Relaxed crystal structures

Nb2Fe3Al (P63/mmc), relaxed in r2SCAN:
{"group": "P6_3/mmc", "cell": {"a": 4.872, "c": 8.106}, "sites": [["Nb", "4f", "1/3", "2/3", 0.0627], ["Fe", "6h", 0.8284, 0.6568, 0.25], ["Al", "2a", 0, 0, 0]]}

Nb2Fe3Ir (P63/mmc), relaxed in r2SCAN:
{"group": "P6_3/mmc", "cell": {"a": 4.918, "c": 8.184}, "sites": [["Nb", "4f", "1/3", "2/3", 0.0561], ["Fe", "6h", 0.827, 0.654, 0.25], ["Ir", "2a", 0, 0, 0]]}

Nb2Fe3Ir (P63/mmc), no spin, relaxed in r2SCAN:
{"group": "P6_3/mmc", "cell": {"a": 4.796, "c": 7.997}, "sites": [["Nb", "4f", "1/3", "2/3", 0.0728], ["Fe", "6h", 0.8236, 0.6472, 0.25], ["Ir", "2a", 0, 0, 0]]}

FeNbTe3 (P21/m), relaxed in r2SCAN:
{"group": "P2_1/m", "cell": {"a": 7.876, "b": 3.721, "c": 10.552, "beta": 113.72}, "sites": [["Fe", "2e", 0.0356, 0.25, 0.4026], ["Nb", "2e", 0.9617, 0.25, 0.8021], ["Te", "2e", 0.2183, 0.25, 0.6747], ["Te", "2e", 0.3136, 0.25, 0.3364], ["Te", "2e", 0.7937, 0.25, 1.0015]]}

ScNbFe4 (F-43m), relaxed in r2SCAN:
{"group": "F-43m", "cell": {"a": 6.966}, "sites": [["Sc", "4a", 0, 0, 0], ["Nb", "4c", 0.25, 0.25, 0.25], ["Fe", "16e", 0.6251, 0.6251, 0.6251]]}
